Relaxed structures: amorphous SiO2/HfO2 with an oxide layer of 75% C and 25% Ge

Each slab has the added oxide between SiO2 below and HfO2 above. Learned potentials melted, quenched and relaxed it. DFT then relaxed only its middle, for up to 12 steps.

A slab (C6Ge2Hf24O112Si24), relaxed in r2SCAN:
168
Lattice="10.5 0 0 0 10.5 0 0 0 30" pbc="T T F"
O 2.996 5.014 5.039
O 5.366 3.873 5.44
O 5.246 6.572 5.38
Si 4.455 5.193 5.742
O 0.257 4.085 6.003
O 7.318 8.254 5.974
Si 1.819 4.564 6.106
O 7.016 1.911 6.178
O 10.146 8.079 6.328
Si 5.887 7.631 6.464
O 3.101 0.407 6.56
O 2.465 3.141 6.628
Si 5.922 2.995 6.7
O 4.772 8.794 6.717
O 1.563 6.036 6.77
Si 8.675 8.676 6.812
O 8.685 10.321 6.861
O 2.119 8.527 7.146
Si 8.118 1.306 7.213
Si 0.922 7.451 7.209
Si 3.167 1.871 7.308
O 9.255 2.443 7.324
Si 3.418 9.474 7.293
O 4.248 5.209 7.4
O 4.739 2.2 7.456
Si 10.026 3.853 7.457
O 6.521 4.073 7.791
O 6.17 6.789 7.838
O 9.201 5.213 7.857
O 8.483 7.932 8.238
Si 5.619 5.339 8.31
O 7.323 1.287 8.627
O 0.644 3.569 8.611
O 0.328 7.123 8.702
O 2.486 1.594 8.763
Si 9.276 6.598 8.756
O 3.622 9.763 8.896
Si 2.865 0.367 9.773
O 8.325 3.396 9.783
O 5.484 5.362 9.891
Si 7.264 2.178 9.955
O 8.627 6.159 10.164
O 5.839 2.844 10.328
Si 0.697 3.379 10.276
O 1.5 10.172 10.332
O 5.113 8.028 10.671
O 0.286 1.877 10.806
O 2.174 3.783 10.849
Si 8.615 4.652 10.782
O 3.777 0.914 10.987
O 6.98 9.193 10.988
Si 5.806 4.29 11.058
O 10.176 4.365 11.122
O 9.418 10.03 11.118
Si 0.33 0.314 11.239
O 7.602 1.286 11.236
C 6.042 8.319 11.343
O 7.272 4.628 11.736
Si 7.943 10.305 11.721
O 4.58 4.351 12.073
Si 3.011 3.964 12.235
Si 3.866 1.121 12.595
O 6.382 7.766 12.569
O 0.695 10.475 12.794
O 4.251 7.17 12.944
O 1.841 7.96 12.919
O 3.048 2.497 12.967
O 5.396 1.168 13.128
O 2.412 5.24 13.068
O 3.197 10.287 13.226
O 7.668 10.292 13.323
C 5.489 7.09 13.368
Si 1.811 9.504 13.431
Si 2.763 6.748 13.538
Si 6.338 0.277 14.142
O 9.914 5.475 14.088
O 5.896 6.527 14.344
O 8.619 2.474 14.411
O 5.421 9.588 14.745
O 0.267 2.044 14.873
C 9.084 5.239 14.89
C 9.467 1.954 15.078
O 2.706 6.902 15.136
O 1.514 9.469 15.063
O 6.594 1.061 15.569
O 8.267 5.033 15.714
O 3.341 1.17 15.837
O 8.001 7.938 15.985
Hf 1.462 1.065 16.18
O 9.263 1.17 16.206
Ge 2.19 8.188 16.235
Hf 4.78 10.47 16.456
C 7.27 7.333 16.628
O 3.614 8.936 16.873
Ge 7.683 1.025 17.149
O 6.538 6.733 17.326
O 1.212 7.271 17.326
O 1.079 10.115 17.412
O 6.59 10.104 17.67
O 1.459 2.416 17.765
O 6.981 2.484 17.769
O 4.567 1.083 18.436
O 8.898 0.657 18.689
O 4.35 4.673 18.889
O 9.779 5.19 18.891
C 1.401 2.386 19.046
O 9.581 8.27 18.971
Hf 5.509 2.844 19.086
Hf 0.476 6.74 19.088
Hf 0.214 10.032 19.113
O 4.827 8.103 19.237
Hf 5.653 6.189 19.367
O 6.815 4.413 19.619
Hf 5.54 10.162 19.572
O 1.014 1.369 19.699
O 1.738 3.433 19.711
O 1.579 8.759 19.871
O 6.448 1.478 20.24
O 2.115 6.276 20.175
O 7.309 6.694 20.326
Hf 8.617 4.824 20.422
Hf 8.346 1.129 20.61
Hf 3.178 4.537 20.598
Hf 3.266 8.086 20.616
O 7.19 9.672 20.585
Hf 8.51 8.218 20.681
O 9.217 2.938 20.933
O 4.487 3.103 20.991
O 4.497 6.278 21.055
O 9.803 6.521 21.085
O 4.259 9.819 21.073
O 9.707 10.027 21.057
O 3.207 1.186 22.737
O 8.458 1.186 22.726
O 3.208 4.664 22.735
O 8.459 4.663 22.727
O 3.221 8.174 22.732
O 8.472 8.174 22.722
O 0.488 1.176 22.933
O 5.736 1.176 22.932
O 0.488 4.669 22.933
O 5.737 4.669 22.931
O 0.499 8.173 22.923
O 5.747 8.174 22.92
Hf 4.62 2.923 23.223
Hf 9.872 2.922 23.216
Hf 4.632 6.422 23.214
Hf 9.884 6.421 23.209
Hf 4.631 9.924 23.216
Hf 9.884 9.923 23.208
Hf 1.962 1.174 24.323
Hf 7.215 1.175 24.315
Hf 1.963 4.669 24.322
Hf 7.215 4.669 24.315
Hf 1.97 8.171 24.316
Hf 7.221 8.172 24.308
O 0.814 2.922 24.746
O 3.258 2.925 24.704
O 6.067 2.924 24.744
O 8.508 2.924 24.695
O 0.825 6.425 24.74
O 3.266 6.422 24.686
O 6.076 6.427 24.736
O 8.516 6.421 24.678
O 0.824 9.919 24.739
O 3.266 9.925 24.688
O 6.077 9.92 24.738
O 8.517 9.926 24.677

A slab (C6Ge2Hf24O112Si24), relaxed in r2SCAN:
168
Lattice="10.5 0 0 0 10.5 0 0 0 30" pbc="T T F"
O 10.183 8.895 5.109
O 0.717 1.18 5.332
O 9.416 6.224 5.38
O 10.373 3.712 5.458
O 7.665 4.291 5.73
O 4.187 0.811 5.827
Si 0.645 10.102 5.804
O 5.076 3.48 5.872
Si 9.2 7.764 5.875
O 7.568 8.087 5.929
O 2.51 2.918 6.009
Si 9.216 4.729 6.034
O 2.205 9.547 5.96
Si 0.905 2.618 6.135
O 4.89 8.663 6.282
Si 3.995 2.358 6.401
O 5.842 6.102 6.439
Si 6.223 4.49 6.478
Si 3.746 9.859 6.5
Si 6.169 7.696 6.738
O 10.27 10.38 7.137
O 9.73 7.758 7.41
O 9.373 4.705 7.664
O 0.59 2.769 7.755
O 4.166 2.169 8.021
O 6.368 3.982 8.005
O 3.679 10.112 8.121
Si 9.988 9.17 8.151
O 6.127 0.39 8.302
O 6.428 7.874 8.361
Si 10.389 3.931 8.677
Si 4.596 0.791 8.784
O 0.977 9.071 8.771
O 8.571 9.499 8.828
Si 7.489 0.146 9.133
O 8.355 1.498 9.1
O 0.867 5.027 9.338
Si 6.335 4.35 9.559
O 7.116 5.74 9.71
Si 6.699 7.282 9.861
O 9.728 3.353 10.053
O 4.834 4.394 10.136
O 2.206 7.013 10.068
Si 1.535 8.485 10.131
O 4.423 0.998 10.38
Si 8.461 2.444 10.404
O 7.087 3.275 10.491
O 6.921 10.35 10.606
Si 1.526 5.663 10.667
O 5.315 7.382 10.709
O 7.849 7.878 10.857
O 2.617 9.39 10.889
O 0.152 8.449 10.997
O 2.539 4.588 11.277
Si 4.087 4.319 11.568
O 8.487 1.561 11.78
Si 4.455 1.271 11.998
O 0.681 6.153 11.99
Si 7.321 0.441 12.053
O 4.155 2.85 12.251
Si 5.138 7.081 12.3
Si 0.291 7.686 12.421
O 4.693 5.518 12.516
Si 7.896 8.108 12.476
Si 2.89 9.225 12.486
O 5.944 1.054 12.629
O 3.449 0.241 12.805
O 4.038 8.133 12.835
O 7.821 9.68 12.912
O 6.572 7.335 13.049
O 9.324 7.627 13.096
O 1.504 8.57 13.137
O 7.714 4.503 13.335
C 6.944 4.127 14.115
O 1.557 3.894 14.845
O 6.184 3.744 14.904
C 1.856 5.011 14.936
O 2.169 6.127 15.006
O 8.484 1.388 15.357
O 3.18 8.903 15.641
O 2.128 1.168 15.847
O 5.424 6.759 16.153
O 9.485 7.271 16.259
C 8.158 1.693 16.426
C 1.31 1.637 16.52
C 3.687 9.488 16.485
C 4.884 5.91 16.709
O 0.484 2.094 17.198
O 4.304 5.058 17.268
O 4.252 10.086 17.319
Ge 9.479 5.878 17.367
O 7.826 2.006 17.491
Ge 9.497 8.539 17.485
O 0.494 5.112 17.556
O 7.97 5.098 17.555
O 0.403 9.474 17.727
O 8.093 9.474 17.721
O 9.486 7.131 18.82
O 2.537 0.915 19.313
O 5.896 0.912 19.342
O 2.592 3.61 19.26
O 5.876 3.617 19.284
O 2.571 6.134 19.399
O 5.9 6.141 19.389
O 2.582 8.914 19.353
O 5.891 8.922 19.363
O 9.495 0.745 19.515
Hf 0.957 4.748 19.526
Hf 7.515 4.743 19.534
Hf 7.552 10.244 19.524
O 9.484 4.013 19.555
Hf 0.904 10.226 19.552
Hf 4.23 4.827 19.724
Hf 4.235 10.057 19.729
Hf 2.48 7.516 20.822
Hf 5.995 7.52 20.821
O 0.562 8.653 20.811
O 7.922 8.666 20.789
Hf 2.512 2.234 20.867
Hf 5.948 2.237 20.874
Hf 9.483 2.304 20.86
Hf 9.483 7.413 20.923
O 0.8 3.322 21.043
O 7.67 3.324 21.052
O 4.225 3.403 21.191
O 0.657 6.086 21.189
O 7.808 6.092 21.191
O 4.235 8.611 21.195
O 0.827 0.846 21.335
O 4.22 0.834 21.334
O 7.65 0.851 21.326
O 4.238 6.111 21.336
O 2.483 1.993 22.978
O 5.983 1.99 22.978
O 9.489 1.995 22.979
O 2.482 7.242 22.976
O 5.986 7.239 22.974
O 9.494 7.245 22.977
O 2.48 4.715 23.174
O 5.982 4.713 23.171
O 9.483 4.715 23.171
O 2.484 9.965 23.177
O 5.983 9.963 23.172
O 9.485 9.965 23.176
Hf 0.734 0.58 23.464
Hf 4.233 0.579 23.463
Hf 7.733 0.577 23.463
Hf 0.732 5.832 23.46
Hf 4.231 5.827 23.456
Hf 7.732 5.827 23.459
Hf 2.479 3.242 24.563
Hf 5.98 3.241 24.563
Hf 9.483 3.244 24.563
Hf 2.484 8.491 24.563
Hf 5.983 8.489 24.561
Hf 9.486 8.493 24.565
O 4.231 1.946 24.936
O 7.729 1.946 24.934
O 0.733 1.951 24.936
O 0.733 7.199 24.937
O 4.234 7.194 24.93
O 7.734 7.196 24.93
O 0.729 4.393 24.989
O 4.231 4.387 24.984
O 7.731 4.388 24.985
O 0.735 9.641 24.993
O 4.235 9.636 24.988
O 7.731 9.637 24.989

A slab (C6Ge2Hf24O112Si24), relaxed in r2SCAN:
168
Lattice="10.5 0 0 0 10.5 0 0 0 30" pbc="T T F"
O 1.71 0.561 5.17
O 2.025 3.406 5.298
O 9.518 6.581 5.55
O 8.828 3.955 5.609
O 2.77 6.049 5.56
O 10.242 9.147 5.644
O 4.935 7.755 5.673
O 2.35 8.626 5.678
Si 1.447 2 5.891
O 10.325 1.927 6.014
Si 1.227 9.735 6.013
O 7.623 1.511 6.119
Si 3.375 7.465 6.128
O 7.717 8.217 6.224
Si 2.111 4.739 6.274
Si 9.323 7.994 6.332
Si 8.882 2.516 6.386
Si 9.522 5.212 6.392
Si 6.15 8.318 6.644
O 5.924 9.937 6.737
O 0.576 4.932 6.772
Si 6.875 0.625 7.285
O 2.175 1.933 7.348
O 3.033 4.495 7.569
O 1.116 10.161 7.603
O 8.635 5.38 7.76
O 3.365 7.484 7.754
O 9.944 7.774 7.838
O 8.842 2.826 7.984
O 5.944 7.46 8.024
O 8.086 10.448 8.13
O 5.98 1.523 8.277
Si 1.67 0.915 8.501
Si 8.258 4.146 8.735
Si 4.543 7.228 8.843
O 6.67 3.954 8.959
Si 3.389 4.423 9.133
Si 5.808 2.655 9.413
Si 10.277 8.029 9.392
O 2.793 0.326 9.494
O 0.761 1.875 9.491
O 4.28 3.12 9.454
O 4.243 5.764 9.494
O 9.922 9.574 9.736
Si 8.491 10.289 9.675
O 2.064 4.182 10.047
O 1.295 7.824 9.971
O 4.58 8.316 10.017
O 8.919 4.301 10.172
O 9.342 7.094 10.345
O 7.386 9.367 10.435
O 8.587 1.195 10.461
Si 1.327 2.868 10.681
O 6.206 2.103 10.892
Si 2.674 0.399 11.125
O 2.358 1.932 11.543
Si 1.583 8.25 11.545
Si 4.399 8.724 11.564
O 1.512 9.874 11.631
Si 7.567 1.623 11.659
O 0.229 3.412 11.732
Si 9.238 4.047 11.726
O 4.072 10.313 11.679
Si 9.41 7.057 11.975
O 3.089 7.855 12.052
Si 7.229 9.209 12.055
O 8.216 2.942 12.371
O 0.421 7.523 12.421
O 5.785 8.531 12.371
O 9.156 5.512 12.453
O 7.342 0.278 12.578
O 8.353 8.145 12.573
O 5.594 5.285 12.794
C 4.743 4.894 13.46
O 3.872 4.474 14.118
O 2.403 0.651 14.184
C 2.267 1.563 14.858
O 1.002 5.41 14.963
C 0.526 6.418 15.337
O 2.13 2.564 15.459
O 0.067 0.377 15.692
O 0.037 7.397 15.69
O 7.481 7.947 15.961
O 3.3 6.478 16.328
Hf 2.866 4.55 16.378
O 3.951 0.376 16.457
O 8.864 1.558 16.494
C 9.754 0.522 16.573
C 7.514 8.263 17.074
O 4.648 8.866 17.099
C 3.76 9.903 17.145
O 4.357 4.009 17.337
O 6.858 3.364 17.612
Ge 4.223 7.224 17.614
O 9.603 10.224 17.594
O 1.694 4.697 17.841
Ge 8.278 2.459 17.898
O 5.674 6.365 17.941
O 2.765 9.701 17.968
O 7.573 8.595 18.193
O 9.456 3.626 18.387
Hf 5.712 4.504 18.742
O 7.999 1.288 19.241
O 3.382 6.996 19.188
O 0.465 1.139 19.537
O 3.784 1.352 19.472
O 0.259 6.372 19.518
O 7.516 5.65 19.648
Hf 9.434 10.201 19.619
Hf 2.149 5.294 19.673
Hf 2.3 0.056 19.77
Hf 9.37 4.898 19.902
O 0.662 9.181 19.986
O 3.801 4.215 20.062
O 6.081 3.258 20.377
O 5.814 8.437 20.488
O 0.871 4.037 20.564
O 8.835 8.573 20.689
Hf 4.181 2.391 21.003
Hf 7.244 7.202 20.998
O 3.061 9.296 21.048
Hf 7.404 2.008 21.123
Hf 0.241 7.584 21.094
Hf 4.094 7.669 21.091
Hf 0.287 2.276 21.163
O 8.946 3.369 21.164
O 9.193 0.805 21.522
O 2.176 1.409 21.541
O 2.128 6.501 21.482
O 5.676 1.084 21.647
O 9.211 6.216 21.623
O 5.591 6.198 21.663
O 0.405 2.222 23.236
O 3.911 2.219 23.242
O 7.411 2.226 23.247
O 0.41 7.468 23.232
O 3.919 7.467 23.237
O 7.426 7.474 23.241
O 0.415 4.94 23.433
O 3.916 4.94 23.438
O 7.415 4.946 23.444
O 0.412 10.195 23.426
O 3.918 10.191 23.429
O 7.416 10.195 23.436
Hf 2.164 0.807 23.715
Hf 5.666 0.81 23.727
Hf 9.164 0.814 23.721
Hf 2.165 6.053 23.719
Hf 5.666 6.058 23.726
Hf 9.168 6.061 23.723
Hf 0.411 3.47 24.825
Hf 3.912 3.469 24.829
Hf 7.413 3.476 24.834
Hf 0.416 8.722 24.816
Hf 3.917 8.721 24.82
Hf 7.421 8.723 24.826
O 2.156 2.173 25.19
O 5.659 2.176 25.203
O 9.164 2.18 25.199
O 2.165 7.425 25.185
O 5.671 7.426 25.196
O 9.176 7.43 25.198
O 2.167 9.867 25.24
O 5.666 9.867 25.25
O 9.169 9.873 25.247
O 2.163 4.616 25.253
O 5.66 4.619 25.258
O 9.165 4.624 25.254

A slab (C6Ge2Hf24O112Si24), relaxed in r2SCAN:
168
Lattice="10.5 0 0 0 10.5 0 0 0 30" pbc="T T F"
O 8.546 9.016 5.111
O 9.991 1.163 5.309
O 8.214 6.169 5.341
O 1.482 3.083 5.737
O 9.409 3.753 5.754
O 6.736 4.058 5.937
Si 7.879 7.685 5.875
Si 9.007 10.452 5.863
O 2.165 5.665 6.02
O 6.249 7.796 6.03
O 7.59 0.715 6.08
Si 10.462 2.546 6.098
Si 8.198 4.75 6.184
O 3.49 7.952 6.324
O 4.088 3.887 6.358
Si 2.477 4.132 6.505
O 5.176 10.099 6.546
Si 4.969 8.501 6.768
Si 2.273 7.023 6.919
Si 5.566 3.624 6.986
O 0.841 7.789 6.968
Si 6.334 0.602 7.098
O 9.816 9.944 7.188
O 5.664 2.043 7.298
O 8.616 7.689 7.313
O 10.492 2.224 7.68
Si 10.016 8.405 7.689
O 8.33 4.993 7.801
O 2.137 4.033 8.09
O 5.89 4.426 8.385
O 2.608 6.528 8.444
O 4.992 8.235 8.357
O 6.987 0.029 8.463
Si 7.31 4.896 9.065
Si 0.047 1.678 9.189
Si 2.329 5.15 9.251
O 10.086 8.269 9.276
O 0.992 0.382 9.399
O 9.002 1.438 9.59
O 2.597 8.971 9.596
Si 4.161 8.521 9.694
Si 7.683 0.535 9.832
O 7.173 6.271 9.929
O 0.764 2.683 10.216
O 7.899 3.844 10.166
O 3.562 4.687 10.184
O 1.018 5.223 10.239
O 6.512 1.399 10.544
O 4.899 9.703 10.545
Si 1.677 9.947 10.532
O 4.227 7.207 10.61
O 8.279 9.76 10.638
Si 9.538 8.73 10.73
Si 0.792 3.922 11.227
O 0.425 9.304 11.383
Si 7.547 6.626 11.493
O 8.921 7.478 11.54
O 2.711 0.079 11.649
Si 8.245 3.847 11.769
Si 3.67 4.377 11.772
Si 5.943 2.033 11.921
O 4.815 3.215 11.889
O 9.867 3.821 12.011
Si 4.241 10.074 11.995
O 2.136 3.893 12.19
Si 4.69 7.2 12.157
O 6.301 7.341 12.222
O 7.766 5.271 12.339
O 7.337 2.696 12.523
O 4.122 5.724 12.622
O 5.167 0.762 12.655
O 4.166 8.633 12.81
O 8.072 9.741 13.787
O 0.396 1.807 14.28
O 0.119 7.561 14.324
C 0.319 2.921 14.624
C 1.201 7.616 14.705
C 7.441 9.838 14.75
O 0.243 4.044 14.938
O 2.316 7.669 15.052
O 3.258 0.266 15.323
C 3.332 1.411 15.349
O 3.427 2.561 15.365
O 6.805 9.949 15.708
O 8.069 2.57 15.766
O 4.79 7.014 16.143
C 7.197 2.374 16.49
O 1.938 5.593 16.858
C 5.306 6.199 16.974
O 6.507 5.8 17.073
O 6.288 2.159 17.195
O 0.839 2.61 17.366
Hf 2.956 7.318 17.377
O 1.601 8.712 17.513
Ge 1.443 4.201 17.709
O 4.511 5.777 17.935
O 4.317 8.156 18.836
O 10.208 0.29 19.048
O 2.509 3.56 19.018
O 0.184 4.623 18.961
O 2.22 0.339 19.212
O 7.419 0.308 19.227
O 4.933 0.43 19.212
O 7.62 3.834 19.151
Hf 0.997 1.906 19.307
O 5.115 3.706 19.294
Hf 6.25 5.409 19.276
O 2.15 6.92 19.268
O 10.186 7.337 19.33
O 7.101 7.412 19.295
Hf 0.869 9.153 19.322
Hf 6.152 2.036 19.613
Hf 6.023 9.198 19.56
Ge 0.716 5.978 19.982
O 9.924 2.245 20.601
Hf 3.534 0.372 20.734
Hf 8.826 0.372 20.654
Hf 3.602 3.837 20.689
O 4.646 5.733 20.663
Hf 3.558 7.435 20.704
Hf 8.622 7.449 20.719
Hf 8.798 3.922 20.758
O 9.834 9.147 20.917
O 2.14 2.115 21.118
O 4.691 2.08 21.08
O 7.35 5.557 21.113
O 9.857 5.671 21.139
O 2.109 9.037 21.055
O 4.722 9.122 21.113
O 7.433 2.136 21.188
O 2.039 5.503 21.182
O 7.348 9.146 21.185
O 3.25 0.354 22.822
O 8.502 0.356 22.831
O 3.248 3.858 22.823
O 8.499 3.859 22.831
O 3.25 7.357 22.822
O 8.501 7.355 22.829
O 0.722 0.361 23.021
O 5.974 0.363 23.021
O 0.72 3.861 23.019
O 5.973 3.862 23.022
O 0.723 7.36 23.02
O 5.975 7.362 23.023
Hf 1.836 2.112 23.306
Hf 7.088 2.112 23.313
Hf 1.837 5.611 23.307
Hf 7.089 5.612 23.315
Hf 1.838 9.111 23.307
Hf 7.09 9.112 23.314
Hf 4.501 0.36 24.407
Hf 9.754 0.36 24.414
Hf 4.501 3.861 24.408
Hf 9.754 3.86 24.413
Hf 4.501 7.361 24.408
Hf 9.754 7.36 24.413
O 0.399 2.112 24.834
O 3.206 2.109 24.777
O 5.647 2.111 24.835
O 8.458 2.112 24.786
O 0.401 5.61 24.833
O 3.208 5.612 24.778
O 5.648 5.611 24.836
O 8.459 5.612 24.789
O 0.4 9.112 24.833
O 3.208 9.109 24.78
O 5.648 9.113 24.835
O 8.46 9.108 24.788

A slab (C6Ge2Hf24O112Si24), relaxed in r2SCAN:
168
Lattice="10.5 0 0 0 10.5 0 0 0 30" pbc="T T F"
O 1.194 2.421 5.147
O 9.444 0.815 5.506
O 1.853 4.984 5.53
O 3.773 2.955 5.572
O 1.628 7.661 5.625
O 5.391 8.342 5.781
O 7.312 9.922 5.806
O 5.031 0.62 5.921
Si 2.246 3.444 5.865
O 3.962 6.274 5.851
O 1.341 10.381 5.926
Si 0.433 1.247 5.969
O 9.752 8.802 6.095
Si 2.404 6.354 6.22
O 6.418 5.698 6.352
Si 0.856 8.887 6.363
Si 5.823 9.786 6.394
Si 8.786 10.09 6.358
Si 4.861 2.137 6.479
O 6.269 3.005 6.491
Si 5.295 6.881 6.495
Si 6.443 4.4 7.344
O 0.125 1.775 7.472
O 2.088 3.343 7.464
O 2.34 6.485 7.849
O 4.353 1.982 8.03
O 1.108 8.76 7.961
O 5.719 9.681 8.023
O 8.699 10.322 7.974
O 5.27 7.155 8.096
O 5.158 4.375 8.34
O 7.704 4.504 8.375
Si 0.986 2.712 8.452
Si 1.553 7.498 8.862
Si 5.941 8.342 8.952
Si 4.453 3.159 9.144
O 0.121 3.906 9.099
O 7.571 8.212 9.114
O 0.308 6.624 9.38
Si 8.404 9.598 9.38
O 1.565 1.723 9.575
O 3.102 3.835 9.725
Si 7.719 4.604 10.005
Si 0.079 5.195 10.083
O 2.372 8.076 10.132
O 9.777 9.419 10.224
O 5.234 8.358 10.387
O 7.416 10.44 10.382
O 5.197 2.551 10.47
O 6.371 5.385 10.531
O 9.048 5.304 10.588
O 7.699 3.112 10.661
Si 1.755 1.372 11.131
O 2.709 0.063 11.19
Si 2.636 4.134 11.249
O 1.242 4.971 11.211
Si 2.393 8.989 11.478
Si 6.416 2.689 11.553
O 0.306 0.936 11.725
Si 10.181 9.933 11.722
O 2.358 2.667 11.917
O 3.845 5.021 11.86
Si 5.459 5.276 11.896
Si 5.18 8.219 12.001
Si 7.294 10.395 12.01
O 0.906 8.946 12.189
O 6.719 1.359 12.41
O 3.624 8.474 12.408
O 6.067 3.923 12.587
O 5.611 6.748 12.554
O 6.236 9.304 12.576
O 8.789 10.019 12.575
O 9.255 4.782 13.678
C 8.349 4.963 14.4
O 1.807 4.351 14.558
O 3.458 1.364 15.128
O 7.445 5.173 15.11
C 4.381 2.011 15.274
C 1.348 5.093 15.329
O 5.334 2.666 15.401
O 7.291 8.579 15.564
O 0.896 5.859 16.07
O 8.256 2.325 16.255
C 7.967 8.402 16.473
O 4.342 7.038 16.943
O 0.371 3.141 17.266
Ge 9.55 2.013 17.374
O 8.639 8.192 17.419
O 5.554 0.87 17.475
C 3.962 8.101 17.511
O 9.909 0.341 17.584
Hf 6.7 2.441 17.56
O 2.587 8.226 17.607
O 5.84 4.106 17.757
O 3.008 3.959 17.877
O 4.692 8.999 17.898
Hf 4.424 5.398 18.25
Ge 1.504 3.515 18.581
O 0.781 8.66 18.727
O 8.455 2.373 18.815
C 2.025 8.664 18.764
Hf 5.446 0.023 19.245
Hf 9.485 9.619 19.165
O 3.097 6.219 19.44
O 7.438 10.09 19.393
O 5.811 6.073 19.541
O 1.61 2.048 19.56
O 0.826 4.734 19.671
O 2.754 9.037 19.715
O 6.17 1.962 19.808
O 8.949 8.265 20.478
O 9.785 0.55 20.555
O 5.372 8.903 20.575
O 8.425 5.29 20.735
O 4.219 0.634 20.831
Hf 8.138 1.836 20.77
O 4.405 4.118 21.04
Hf 6.521 5.336 21.14
Hf 2.794 5.587 21.209
Hf 0.868 1.722 21.336
Hf 10.267 4.991 21.341
Hf 7.28 8.858 21.263
O 9.644 2.967 21.403
Hf 5.04 2.316 21.487
Hf 3.578 9.101 21.612
O 1.128 6.522 21.745
O 7.13 0.3 21.913
O 6.851 3.292 21.866
O 1.613 3.64 21.939
O 3.695 7.199 21.932
O 1.888 0.041 21.959
O 6.826 7.087 22.013
O 0.196 1.817 23.556
O 5.446 1.816 23.558
O 0.195 5.319 23.555
O 5.445 5.319 23.557
O 0.195 8.82 23.555
O 5.445 8.817 23.555
O 2.724 1.81 23.753
O 7.974 1.812 23.753
O 2.724 5.309 23.752
O 7.974 5.31 23.754
O 2.724 8.81 23.752
O 7.973 8.81 23.752
Hf 1.61 0.06 24.041
Hf 6.86 0.06 24.04
Hf 1.611 3.56 24.04
Hf 6.861 3.562 24.042
Hf 1.611 7.061 24.038
Hf 6.861 7.06 24.041
Hf 4.196 1.81 25.142
Hf 9.447 1.811 25.142
Hf 4.196 5.31 25.142
Hf 9.447 5.311 25.14
Hf 4.197 8.809 25.14
Hf 9.447 8.81 25.141
O 0.242 0.065 25.514
O 5.492 0.062 25.513
O 0.242 3.566 25.511
O 5.491 3.564 25.513
O 0.242 7.066 25.511
O 5.492 7.065 25.514
O 3.051 0.059 25.567
O 8.302 0.06 25.565
O 3.051 3.559 25.567
O 8.301 3.56 25.569
O 3.051 7.059 25.565
O 8.302 7.06 25.566
